Relaxed structures from a DFT study of the etch step (*Si)(*SiH)SiCl2 + Cl2(g) → (*SiH)SiCl3 + *SiCl (Cl2 breaking the Si-Si back bond; once the site has reacted with 1 HCl) on Si(110), with one H on each top Si atom

They can include metastable forms, forms that only their symmetry keeps from distorting, and reference structures, such as a clean host or a free molecule. Many lattices were held, and may come from another functional. Learned potentials proposed many of the starting structures, and made any amorphous part.

A slab (4 Cl, 24 H and 60 Si atoms), relaxed in r2SCAN+rVV10 with the first 24 atoms held:
88
Lattice="11.531 0 0 0 10.8715 0 0 0 27.5" pbc="T T F"
H 0 0.874 6
H 3.844 0.874 6
H 7.687 0.874 6
H 1.922 3.203 6
H 5.766 3.203 6
H 9.609 3.203 6
H 0 6.309 6
H 3.844 6.309 6
H 7.687 6.309 6
H 1.922 8.639 6
H 5.766 8.639 6
H 9.609 8.639 6
Si 0 0 7.214
Si 3.844 0 7.214
Si 7.687 0 7.214
Si 1.922 4.077 7.214
Si 5.766 4.077 7.214
Si 9.609 4.077 7.214
Si 0 5.436 7.214
Si 3.844 5.436 7.214
Si 7.687 5.436 7.214
Si 1.922 9.513 7.214
Si 5.766 9.513 7.214
Si 9.609 9.513 7.214
Si 0.018 1.374 9.108
Si 3.849 1.364 9.138
Si 7.673 1.368 9.122
Si 1.933 2.723 9.123
Si 9.608 2.698 9.107
Si 3.848 6.78 9.139
Si 7.674 6.789 9.117
Si 11.528 6.795 9.118
Si 1.928 8.147 9.118
Si 5.757 8.155 9.122
Si 9.6 8.156 9.125
Si 5.764 2.734 9.172
Si 0.025 0.034 11.02
Si 7.661 0.033 11.048
Si 9.602 4.041 11.019
Si 7.694 5.405 11.015
Si 11.517 5.396 11.001
Si 1.931 9.519 11.02
Si 5.75 9.53 11.028
Si 9.618 9.602 10.982
Si 3.836 0.022 11.072
Si 1.923 4.049 11.061
Si 3.846 5.4 11.056
Si 5.76 4.044 11.168
Si 11.504 6.827 12.836
Si 7.795 6.914 12.785
Si 1.926 8.084 12.867
Si 5.796 8.115 12.89
Si 9.669 8.275 12.872
Si 7.663 1.352 13.013
Si 11.522 1.353 12.967
Si 1.904 2.715 13.01
Si 9.593 2.707 12.956
Si 3.873 6.754 12.959
Si 3.801 1.292 13.077
Si 5.715 2.674 13.162
H 6.503 5.067 14.471
Si 7.867 5.676 14.716
Si 9.615 4.145 14.803
Si 11.47 5.547 14.759
Si 1.846 9.354 14.792
Si 5.784 9.388 14.83
Si 1.795 4.169 14.861
Si 3.749 5.478 14.945
Si 9.629 9.521 14.87
Si 3.794 10.597 14.867
Si 0.032 10.833 14.857
Si 7.661 10.789 14.87
Si 5.356 3.787 15.297
H 7.764 6.532 15.925
H 11.443 6.407 15.98
H 1.79 8.469 15.993
H 5.826 8.491 16.024
H 9.644 8.581 16.028
H 0.146 0.815 16.075
H 7.565 0.793 16.092
H 1.548 3.386 16.099
H 9.645 3.354 16.062
H 3.701 6.396 16.121
H 3.729 0.246 16.246
Cl 4.11 2.585 16.491
Cl 6.828 3.821 16.797
Cl 9.139 0.945 17.732
Cl 10.57 1.298 19.106

A slab (4 Cl, 24 H and 60 Si atoms), relaxed in r2SCAN+rVV10 with the first 24 atoms held:
88
Lattice="11.531 0 0 0 10.8715 0 0 0 27.5" pbc="T T F"
H 0 0.874 6
H 3.844 0.874 6
H 7.687 0.874 6
H 1.922 3.203 6
H 5.766 3.203 6
H 9.609 3.203 6
H 0 6.309 6
H 3.844 6.309 6
H 7.687 6.309 6
H 1.922 8.639 6
H 5.766 8.639 6
H 9.609 8.639 6
Si 0 0 7.214
Si 3.844 0 7.214
Si 7.687 0 7.214
Si 1.922 4.077 7.214
Si 5.766 4.077 7.214
Si 9.609 4.077 7.214
Si 0 5.436 7.214
Si 3.844 5.436 7.214
Si 7.687 5.436 7.214
Si 1.922 9.513 7.214
Si 5.766 9.513 7.214
Si 9.609 9.513 7.214
Si 0.006 1.371 9.121
Si 3.838 1.36 9.118
Si 7.691 1.362 9.118
Si 1.926 2.731 9.127
Si 5.765 2.715 9.12
Si 9.611 2.726 9.131
Si 3.841 6.791 9.149
Si 7.686 6.795 9.136
Si 11.529 6.788 9.124
Si 1.911 8.145 9.125
Si 5.762 8.143 9.117
Si 9.615 8.146 9.12
Si 0.001 0.025 11.042
Si 1.926 4.103 11.038
Si 5.769 4.098 11.026
Si 9.607 4.102 11.041
Si 5.756 9.496 11.027
Si 9.637 9.51 11.026
Si 3.815 10.821 10.994
Si 7.697 10.827 10.996
Si 0.001 5.456 11.06
Si 3.849 5.451 11.102
Si 7.692 5.457 11.076
Si 1.892 9.485 11.051
Si 5.743 2.56 12.782
Si 3.79 1.3 12.885
Si 7.708 1.309 12.89
Si 11.511 1.429 12.936
Si 1.933 2.741 12.935
Si 9.556 2.753 12.951
Si 0.006 6.782 13.009
Si 7.712 6.846 12.986
Si 1.933 8.156 13.006
Si 5.786 8.186 12.977
Si 9.642 8.192 12.967
Si 3.887 6.807 13.053
Cl 5.688 3.532 14.628
Si 0.002 0.09 14.839
Si 3.845 0.032 14.853
Si 7.695 0.034 14.851
Si 1.877 4.038 14.883
Si 9.503 4.074 14.895
Si 11.469 5.342 14.883
Si 1.901 9.601 14.873
Si 5.774 9.577 14.859
Si 9.638 9.598 14.859
Si 7.977 5.836 15.086
Si 3.406 5.792 15.154
H 2.48 6.854 15.658
H 6.709 5.631 15.816
H 8.725 6.846 15.884
H 3.855 0.956 16.025
H 7.693 0.959 16.023
H 0 0.956 16.057
H 1.907 3.127 16.064
H 9.505 3.192 16.099
H 11.488 6.196 16.108
H 5.781 8.699 16.062
H 1.838 8.822 16.143
H 9.697 8.782 16.104
Si 4.253 5.481 17.334
Cl 5.267 3.774 17.822
Cl 5.308 7.037 18.137
Cl 2.472 5.401 18.359

A slab (4 Cl, 24 H and 60 Si atoms), relaxed in r2SCAN+rVV10 with the first 24 atoms held:
88
Lattice="11.531 0 0 0 10.8715 0 0 0 27.5" pbc="T T F"
H 0 0.874 6
H 3.844 0.874 6
H 7.687 0.874 6
H 1.922 3.203 6
H 5.766 3.203 6
H 9.609 3.203 6
H 0 6.309 6
H 3.844 6.309 6
H 7.687 6.309 6
H 1.922 8.639 6
H 5.766 8.639 6
H 9.609 8.639 6
Si 0 0 7.214
Si 3.844 0 7.214
Si 7.687 0 7.214
Si 1.922 4.077 7.214
Si 5.766 4.077 7.214
Si 9.609 4.077 7.214
Si 0 5.436 7.214
Si 3.844 5.436 7.214
Si 7.687 5.436 7.214
Si 1.922 9.513 7.214
Si 5.766 9.513 7.214
Si 9.609 9.513 7.214
Si 0.019 1.376 9.108
Si 3.852 1.364 9.137
Si 7.671 1.369 9.122
Si 1.936 2.724 9.123
Si 9.608 2.698 9.108
Si 3.848 6.779 9.142
Si 7.673 6.788 9.118
Si 11.529 6.794 9.115
Si 1.928 8.146 9.119
Si 5.757 8.155 9.124
Si 9.601 8.153 9.121
Si 5.764 2.737 9.175
Si 0.026 0.034 11.021
Si 7.662 0.036 11.05
Si 9.601 4.043 11.019
Si 7.69 5.404 11.017
Si 11.52 5.394 10.999
Si 1.933 9.52 11.02
Si 5.751 9.53 11.03
Si 9.618 9.604 10.972
Si 3.837 0.023 11.071
Si 1.925 4.049 11.063
Si 3.847 5.403 11.063
Si 5.757 4.043 11.177
Si 11.507 6.829 12.829
Si 7.792 6.914 12.785
Si 1.928 8.089 12.873
Si 5.796 8.122 12.898
Si 9.668 8.27 12.853
Si 7.665 1.344 13.021
Si 11.52 1.351 12.971
Si 1.904 2.714 13.013
Si 9.59 2.706 12.956
Si 3.875 6.756 12.97
Si 3.8 1.291 13.075
Si 5.716 2.667 13.173
H 6.515 5.039 14.472
Si 7.865 5.672 14.715
Si 9.621 4.152 14.798
Si 11.476 5.552 14.753
Si 1.846 9.359 14.801
Si 5.792 9.401 14.837
Si 9.619 9.502 14.849
Si 1.798 4.171 14.862
Si 3.796 10.603 14.869
Si 0.016 10.821 14.856
Si 7.673 10.799 14.894
Si 3.757 5.474 14.956
Si 5.347 3.769 15.319
H 7.752 6.522 15.929
H 11.446 6.417 15.971
H 1.788 8.475 16.003
H 5.823 8.5 16.028
H 9.644 8.534 15.986
H 0.093 0.801 16.081
H 7.638 0.784 16.114
H 1.538 3.387 16.097
H 9.658 3.361 16.06
H 3.71 6.387 16.137
H 3.728 0.282 16.236
Cl 4.094 2.616 16.555
Cl 6.845 3.796 16.798
Cl 9.596 1.57 18.327
Cl 9.568 10.464 18.525

A slab (4 Cl, 24 H and 60 Si atoms), relaxed in r2SCAN+rVV10 with the first 24 atoms held:
88
Lattice="11.531 0 0 0 10.8715 0 0 0 27.5" pbc="T T F"
H 0 0.874 6
H 3.844 0.874 6
H 7.687 0.874 6
H 1.922 3.203 6
H 5.766 3.203 6
H 9.609 3.203 6
H 0 6.309 6
H 3.844 6.309 6
H 7.687 6.309 6
H 1.922 8.639 6
H 5.766 8.639 6
H 9.609 8.639 6
Si 0 0 7.214
Si 3.844 0 7.214
Si 7.687 0 7.214
Si 1.922 4.077 7.214
Si 5.766 4.077 7.214
Si 9.609 4.077 7.214
Si 0 5.436 7.214
Si 3.844 5.436 7.214
Si 7.687 5.436 7.214
Si 1.922 9.513 7.214
Si 5.766 9.513 7.214
Si 9.609 9.513 7.214
Si 0.019 1.375 9.108
Si 3.852 1.364 9.138
Si 7.671 1.368 9.121
Si 1.936 2.724 9.123
Si 9.608 2.698 9.107
Si -0.001 6.794 9.116
Si 3.848 6.779 9.141
Si 7.674 6.789 9.116
Si 1.928 8.147 9.12
Si 5.757 8.155 9.123
Si 9.602 8.154 9.124
Si 5.764 2.737 9.176
Si 0.027 0.033 11.021
Si 7.663 0.034 11.047
Si 9.602 4.044 11.016
Si 7.692 5.405 11.014
Si 11.521 5.396 11
Si 1.935 9.52 11.022
Si 5.751 9.529 11.029
Si 9.62 9.601 10.978
Si 3.839 0.024 11.073
Si 1.925 4.049 11.063
Si 3.846 5.403 11.064
Si 5.759 4.046 11.177
Si 11.507 6.825 12.836
Si 7.792 6.913 12.782
Si 1.926 8.09 12.877
Si 5.795 8.119 12.894
Si 9.669 8.268 12.865
Si 7.666 1.344 13.014
Si 11.521 1.355 12.968
Si 1.907 2.715 13.013
Si 9.591 2.707 12.951
Si 3.874 6.755 12.972
Si 3.804 1.294 13.078
Si 5.722 2.671 13.175
H 6.516 5.048 14.484
Si 7.873 5.675 14.713
Si 9.62 4.142 14.8
Si 11.476 5.542 14.757
Si 1.84 9.366 14.802
Si 5.789 9.398 14.831
Si 1.803 4.165 14.867
Si 9.617 9.512 14.857
Si 3.794 10.602 14.87
Si 0.012 10.834 14.857
Si 7.665 10.8 14.884
Si 3.757 5.474 14.959
Si 5.36 3.779 15.322
H 7.77 6.535 15.918
H 11.447 6.41 15.973
H 1.782 8.483 16.006
H 5.822 8.495 16.022
H 9.643 8.57 16.015
H 0.085 0.815 16.082
H 7.619 0.789 16.101
H 9.648 3.347 16.057
H 1.555 3.376 16.101
H 3.711 6.388 16.139
H 3.728 0.274 16.239
Cl 4.129 2.603 16.554
Cl 6.846 3.852 16.828
Cl 8.828 1.786 18.526
Cl 10.173 0.425 19.08

A slab (4 Cl, 24 H and 60 Si atoms), relaxed in r2SCAN+rVV10 with the first 24 atoms held:
88
Lattice="11.531 0 0 0 10.8715 0 0 0 27.5" pbc="T T F"
H 0 0.874 6
H 3.844 0.874 6
H 7.687 0.874 6
H 1.922 3.203 6
H 5.766 3.203 6
H 9.609 3.203 6
H 0 6.309 6
H 3.844 6.309 6
H 7.687 6.309 6
H 1.922 8.639 6
H 5.766 8.639 6
H 9.609 8.639 6
Si 0 0 7.214
Si 3.844 0 7.214
Si 7.687 0 7.214
Si 1.922 4.077 7.214
Si 5.766 4.077 7.214
Si 9.609 4.077 7.214
Si 0 5.436 7.214
Si 3.844 5.436 7.214
Si 7.687 5.436 7.214
Si 1.922 9.513 7.214
Si 5.766 9.513 7.214
Si 9.609 9.513 7.214
Si 0.006 1.37 9.121
Si 3.839 1.36 9.119
Si 7.692 1.361 9.119
Si 1.926 2.73 9.127
Si 5.766 2.715 9.121
Si 9.611 2.725 9.13
Si 3.841 6.791 9.15
Si 7.686 6.794 9.136
Si 11.529 6.788 9.123
Si 1.912 8.144 9.124
Si 5.762 8.142 9.116
Si 9.616 8.145 9.119
Si 0.001 0.023 11.041
Si 1.924 4.103 11.038
Si 5.768 4.096 11.028
Si 9.607 4.101 11.039
Si 1.893 9.485 11.049
Si 5.758 9.496 11.025
Si 9.637 9.508 11.026
Si 3.817 10.82 10.993
Si 7.698 10.827 10.997
Si 3.848 5.45 11.102
Si 0 5.456 11.059
Si 7.691 5.455 11.076
Si 5.743 2.561 12.787
Si 3.793 1.299 12.885
Si 7.708 1.309 12.892
Si 11.51 1.427 12.935
Si 1.933 2.736 12.931
Si 9.556 2.752 12.949
Si 0.005 6.782 13.009
Si 7.709 6.844 12.987
Si 1.931 8.158 13.004
Si 5.785 8.186 12.976
Si 9.64 8.19 12.967
Si 3.885 6.809 13.05
Cl 5.691 3.536 14.632
Si 0.002 0.09 14.839
Si 3.847 0.03 14.853
Si 7.696 0.033 14.853
Si 1.873 4.033 14.879
Si 9.503 4.074 14.89
Si 11.468 5.339 14.881
Si 1.902 9.601 14.872
Si 5.776 9.576 14.86
Si 9.639 9.598 14.859
Si 3.394 5.793 15.149
Si 7.981 5.838 15.089
H 2.462 6.854 15.645
H 6.723 5.632 15.837
H 8.741 6.851 15.872
H 3.855 0.958 16.022
H 7.691 0.955 16.027
H 0.001 0.957 16.056
H 1.903 3.123 16.06
H 9.507 3.188 16.092
H 11.488 6.195 16.104
H 5.784 8.696 16.061
H 1.841 8.821 16.142
H 9.697 8.788 16.108
Si 4.215 5.492 17.339
Cl 5.221 3.783 17.83
Cl 5.263 7.05 18.148
Cl 2.429 5.407 18.358
